Relaxed structures: Sb(0001) on Sc2O3(110) (bixbyite structure)

The metal film is strained to fit the substrate, and the learned potential PET-MAD placed it. DFT then relaxed the substrate's upper half and the film's two nearest planes, with the rest of the film rigid.

The strained film alone (48 Sb atoms), relaxed in r2SCAN+rVV10:
48
Lattice="8.4983 0 0 2.8328 16.0246 0 0 0 35.2203" pbc="T T F"
Sb 0.818 3.866 20.604
Sb 5.067 3.858 20.606
Sb 2.58 7.875 20.608
Sb 6.835 7.872 20.611
Sb 4.358 11.879 20.611
Sb 8.605 11.881 20.607
Sb 6.132 15.89 20.617
Sb 10.385 15.876 20.608
Sb 2.991 2.504 22.08
Sb 7.251 2.485 22.068
Sb 4.754 6.52 22.075
Sb 9.01 6.489 22.064
Sb 2.278 10.514 22.069
Sb 6.532 10.512 22.072
Sb 4.057 14.512 22.072
Sb 8.307 14.515 22.071
Sb 0.916 0.952 24.355
Sb 5.165 0.952 24.355
Sb 2.687 4.958 24.355
Sb 6.936 4.958 24.355
Sb 4.457 8.964 24.355
Sb 8.706 8.964 24.355
Sb 6.228 12.97 24.355
Sb 10.477 12.97 24.355
Sb 0.68 3.622 25.865
Sb 4.929 3.622 25.865
Sb 2.451 7.628 25.865
Sb 6.7 7.628 25.865
Sb 4.221 11.635 25.865
Sb 8.47 11.635 25.865
Sb 5.992 15.641 25.865
Sb 10.241 15.641 25.865
Sb 2.923 2.287 28.136
Sb 7.172 2.287 28.136
Sb 4.693 6.293 28.136
Sb 8.943 6.293 28.136
Sb 2.215 10.299 28.136
Sb 6.464 10.299 28.136
Sb 3.985 14.305 28.136
Sb 8.234 14.305 28.136
Sb 0.916 0.952 29.646
Sb 5.165 0.952 29.646
Sb 2.687 4.958 29.646
Sb 6.936 4.958 29.646
Sb 4.457 8.964 29.646
Sb 8.706 8.964 29.646
Sb 6.228 12.97 29.646
Sb 10.477 12.97 29.646

The substrate's slab alone (96 O and 64 Sc atoms), relaxed in r2SCAN+rVV10:
160
Lattice="8.4983 0 0 2.8328 16.0246 0 0 0 35.2203" pbc="T T F"
O 5.356 1.201 5.5
O 4.779 6.732 5.508
O 2.523 9.213 5.5
O 10.444 14.744 5.508
Sc 1.056 5.086 5.617
O 8.932 7.026 5.58
Sc 6.721 13.098 5.617
O 6.099 15.039 5.58
O 2.112 3.327 5.669
O 7.778 11.339 5.669
Sc 4.031 2.662 5.793
O 7.66 4.728 5.83
Sc 6.845 6.725 5.796
Sc 9.697 10.675 5.793
O 4.827 12.741 5.83
Sc 4.013 14.737 5.796
O 0.856 0.672 5.874
O 6.522 8.684 5.874
Sc 7.277 0.722 5.96
Sc 4.444 8.734 5.96
O 4.845 3.979 7
Sc 1.595 7.855 7.01
O 10.511 11.991 7
Sc 7.261 15.867 7.01
Sc 1.361 2.012 7.245
O 2.139 5.746 7.156
Sc 7.027 10.024 7.245
O 7.804 13.758 7.156
O 7.809 2.316 7.304
Sc 4.238 5.977 7.326
O 4.976 10.328 7.304
Sc 9.903 13.989 7.326
O 3.474 1.665 7.42
O 9.14 9.677 7.42
Sc 6.873 4.112 7.621
Sc 4.04 12.124 7.621
O 6.303 6.198 7.683
O 3.655 7.965 7.674
O 3.47 14.211 7.683
O 9.321 15.977 7.674
O 0.818 0.731 8.933
Sc 4.021 3.147 8.887
O 9.319 7.304 8.915
O 6.483 8.743 8.933
Sc 9.687 11.159 8.887
O 6.487 15.316 8.915
O 1.894 3.238 8.996
O 7.559 11.25 8.996
Sc 7.296 1.279 9.107
Sc 1.614 5.287 9.134
Sc 4.463 9.291 9.107
Sc 7.28 13.3 9.134
O 8.089 4.862 9.195
O 5.256 12.874 9.195
O 6.062 3.002 9.269
O 3.776 5.174 9.267
O 3.229 11.015 9.269
O 9.441 13.187 9.267
Sc 7.292 6.878 9.362
Sc 4.459 14.89 9.362
O 6.336 0.096 10.507
O 3.503 8.108 10.507
Sc 1.61 1.864 10.559
O 3.761 2.042 10.587
Sc 7.275 9.876 10.559
O 9.427 10.054 10.587
Sc 7.076 4.009 10.836
O 6.078 5.863 10.77
Sc 1.416 8.01 10.808
Sc 4.243 12.021 10.836
O 3.245 13.876 10.77
Sc 7.081 16.023 10.808
O 8.086 2.149 10.91
O 5.253 10.161 10.91
O 1.897 5.97 11.083
Sc 4.046 6.153 11.085
O 7.563 13.982 11.083
Sc 9.712 14.165 11.085
O 7.829 7.912 11.157
O 4.996 15.925 11.157
Sc 6.876 1.147 12.319
Sc 4.043 9.16 12.319
O 1.894 2.821 12.402
O 8.089 4.99 12.41
O 7.56 10.833 12.402
O 5.256 13.002 12.41
O 6.07 3.14 12.473
O 3.237 11.152 12.473
Sc 4.039 2.721 12.59
Sc 6.878 6.715 12.57
Sc 9.705 10.733 12.59
Sc 4.045 14.728 12.57
O 4.844 0.722 12.72
O 3.76 4.774 12.662
O 4.843 7.283 12.732
O 2.011 8.734 12.72
O 9.425 12.787 12.662
O 10.509 15.296 12.732
Sc 1.614 4.873 12.848
Sc 7.28 12.886 12.848
O 7.821 1.776 14.045
O 7.697 7.995 13.977
O 4.988 9.788 14.045
O 4.864 16.008 13.977
Sc 7.284 3.85 14.052
Sc 4.451 11.862 14.052
Sc 1.414 2.002 14.259
Sc 4.239 6.008 14.293
O 2.166 6.34 14.259
Sc 7.079 10.014 14.259
Sc 9.905 14.021 14.293
O 7.831 14.352 14.259
O 6.326 5.66 14.366
O 3.494 13.672 14.366
Sc 4.029 0.152 14.513
Sc 9.694 8.164 14.513
O 3.49 2.231 14.574
O 9.155 10.243 14.574
O 0.822 4.009 14.651
O 6.487 12.021 14.651
Sc 6.846 7.106 15.805
Sc 4.013 15.118 15.805
O 6.454 3.248 15.867
O 3.641 4.715 15.919
O 4.737 7.242 15.9
O 3.621 11.261 15.867
O 9.306 12.728 15.919
O 10.403 15.254 15.9
O 0.93 1.198 16.133
Sc 7.281 1.267 16.063
Sc 1.636 5.294 16.142
O 6.595 9.21 16.133
Sc 4.448 9.279 16.063
Sc 7.302 13.306 16.142
O 5.215 0.88 16.156
O 8.916 7.011 16.218
O 2.382 8.893 16.156
O 6.083 15.023 16.218
Sc 4.385 2.84 16.459
Sc 10.05 10.852 16.459
O 9.204 4.085 17.477
Sc 4.487 5.781 17.463
O 6.58 5.99 17.46
O 6.372 12.097 17.477
Sc 10.152 13.793 17.463
O 3.748 14.003 17.46
Sc 7.033 3.984 17.646
Sc 9.903 7.987 17.61
Sc 4.2 11.997 17.646
Sc 7.07 15.999 17.61
O 3.154 1.708 17.816
Sc 1.152 2.216 17.805
O 2.604 6.429 17.837
O 8.82 9.72 17.816
Sc 6.817 10.229 17.805
O 8.27 14.441 17.837
O 7.653 1.958 17.983
O 4.82 9.97 17.983
O 5.056 3.922 18.064
O 2.224 11.934 18.064

The strained film alone (48 Sb atoms), relaxed in r2SCAN+rVV10:
48
Lattice="8.4983 0 0 2.8328 16.0246 0 0 0 35.2203" pbc="T T F"
Sb 1.016 3.526 20.273
Sb 5.265 3.526 20.273
Sb 2.786 7.532 20.273
Sb 7.035 7.532 20.273
Sb 4.557 11.538 20.273
Sb 8.806 11.538 20.273
Sb 6.327 15.544 20.273
Sb 10.576 15.544 20.273
Sb 3.189 2.143 21.722
Sb 7.438 2.143 21.722
Sb 4.96 6.149 21.722
Sb 9.209 6.149 21.722
Sb 2.481 10.155 21.722
Sb 6.73 10.155 21.722
Sb 4.252 14.162 21.722
Sb 8.501 14.162 21.722
Sb 1.079 0.664 24.067
Sb 5.328 0.664 24.067
Sb 2.85 4.671 24.067
Sb 7.099 4.671 24.067
Sb 4.62 8.677 24.067
Sb 8.869 8.677 24.067
Sb 6.391 12.683 24.067
Sb 10.64 12.683 24.067
Sb 0.843 3.335 25.577
Sb 5.092 3.335 25.577
Sb 2.614 7.341 25.577
Sb 6.863 7.341 25.577
Sb 4.384 11.348 25.577
Sb 8.633 11.348 25.577
Sb 6.155 15.354 25.577
Sb 10.404 15.354 25.577
Sb 3.086 2 27.848
Sb 7.335 2 27.848
Sb 4.856 6.006 27.848
Sb 9.106 6.006 27.848
Sb 2.378 10.012 27.848
Sb 6.627 10.012 27.848
Sb 4.148 14.018 27.848
Sb 8.397 14.018 27.848
Sb 1.079 0.664 29.358
Sb 5.328 0.664 29.358
Sb 2.85 4.671 29.358
Sb 7.099 4.671 29.358
Sb 4.62 8.677 29.358
Sb 8.869 8.677 29.358
Sb 6.391 12.683 29.358
Sb 10.64 12.683 29.358
